Relaxed surfaces of BiO2Y2 (I4/mmm)

Miller indices refer to the conventional cell with roughly a = 3.9 Å, c = 13.2 Å. A slab's termination, or an adsorbate's site, needn't be the most stable one. Unless it was free, the lattice is the bulk crystal's, which may come from another functional.

A (103) slab (3 Bi, 6 O and 6 Y atoms), relaxed in RPBE:
15
Lattice="3.9224 0 0 -1.9612 9.0456 0 0 0 22.7483" pbc="T T F"
O 1.961 2.577 7.614
Y 0 3.386 8.301
Bi 1.961 6.436 8.366
Y 1.961 0.504 8.514
O 0 1.334 9.143
O 1.961 0.088 10.662
Y 0 6.977 11.325
Y 0 0.909 11.423
Bi 1.961 3.943 11.374
O 1.961 7.798 12.086
O 0 6.552 13.605
Y 1.961 7.383 14.235
Bi 1.961 1.45 14.382
Y 0 4.501 14.448
O 1.961 5.309 15.135

A (103) slab with O added as an adsorbate (6 Bi, 13 O and 12 Y atoms), relaxed in RPBE with the first 18 atoms held:
31
Lattice="7.8448 0 0 -1.9612 9.0456 0 0 0 22.7483" pbc="T T F"
O 1.961 2.577 6.364
O 5.884 2.577 6.364
Y 0 3.386 7.051
Y 3.922 3.386 7.051
Bi 1.961 6.436 7.116
Bi 5.884 6.436 7.116
Y 1.961 0.504 7.264
Y 5.884 0.504 7.264
O 0 1.334 7.893
O 3.922 1.334 7.893
O 1.961 0.088 9.412
O 5.884 0.088 9.412
Bi 1.961 3.943 10.124
Bi 5.884 3.943 10.124
Y 0 6.977 10.075
Y 3.922 6.977 10.075
Y 0 0.909 10.173
Y 3.922 0.909 10.173
O 1.992 7.843 10.865
O 5.853 7.841 10.864
O 3.925 6.305 12.195
O 0.001 6.708 12.451
Bi 5.914 1.879 12.733
Bi 1.916 1.943 12.753
Y 2.199 7.441 13.09
Y 5.651 7.443 13.086
Y 3.929 4.556 13.438
Y 0 4.783 13.355
O 3.925 8.458 13.9
O 2.006 5.437 14.08
O 5.845 5.433 14.083

A (103) slab with CO added as an adsorbate (6 Bi, 1 C, 13 O and 12 Y atoms), relaxed in RPBE with the first 18 atoms held:
32
Lattice="7.8448 0 0 -1.9612 9.0456 0 0 0 22.7483" pbc="T T F"
O 1.961 2.577 6.364
O 5.884 2.577 6.364
Y 0 3.386 7.051
Y 3.922 3.386 7.051
Bi 1.961 6.436 7.116
Bi 5.884 6.436 7.116
Y 1.961 0.504 7.264
Y 5.884 0.504 7.264
O 0 1.334 7.893
O 3.922 1.334 7.893
O 1.961 0.088 9.412
O 5.884 0.088 9.412
Bi 1.961 3.943 10.124
Bi 5.884 3.943 10.124
Y 0 6.977 10.075
Y 3.922 6.977 10.075
Y 0 0.909 10.173
Y 3.922 0.909 10.173
O 1.961 7.798 10.834
O 5.883 7.814 10.839
O 0.002 6.565 12.353
O 3.92 6.564 12.356
Y 1.962 7.372 12.984
Y 5.883 7.365 13.027
Bi 2.025 1.503 13.076
Bi 5.816 1.5 13.077
Y 0.005 4.506 13.152
Y 3.919 4.502 13.163
O 1.957 5.308 13.869
O 5.888 5.275 13.852
C 5.883 8.509 15.399
O 5.881 8.97 16.454

A (103) slab (6 Bi, 12 O and 12 Y atoms), relaxed in RPBE with the first 18 atoms held:
30
Lattice="7.8448 0 0 -1.9612 9.0456 0 0 0 22.7483" pbc="T T F"
O 1.961 2.577 6.364
O 5.884 2.577 6.364
Y 0 3.386 7.051
Y 3.922 3.386 7.051
Bi 1.961 6.436 7.116
Bi 5.884 6.436 7.116
Y 1.961 0.504 7.264
Y 5.884 0.504 7.264
O 0 1.334 7.893
O 3.922 1.334 7.893
O 1.961 0.088 9.412
O 5.884 0.088 9.412
Bi 1.961 3.943 10.124
Bi 5.884 3.943 10.124
Y 0 6.977 10.075
Y 3.922 6.977 10.075
Y 0 0.909 10.173
Y 3.922 0.909 10.173
O 1.961 7.8 10.835
O 5.884 7.807 10.838
O -0.001 6.564 12.35
O 3.924 6.565 12.351
Y 1.961 7.377 12.984
Y 5.884 7.374 12.988
Bi 1.986 1.471 13.115
Bi 5.858 1.468 13.113
Y 0.001 4.503 13.15
Y 3.921 4.502 13.153
O 1.96 5.305 13.855
O 5.885 5.305 13.855
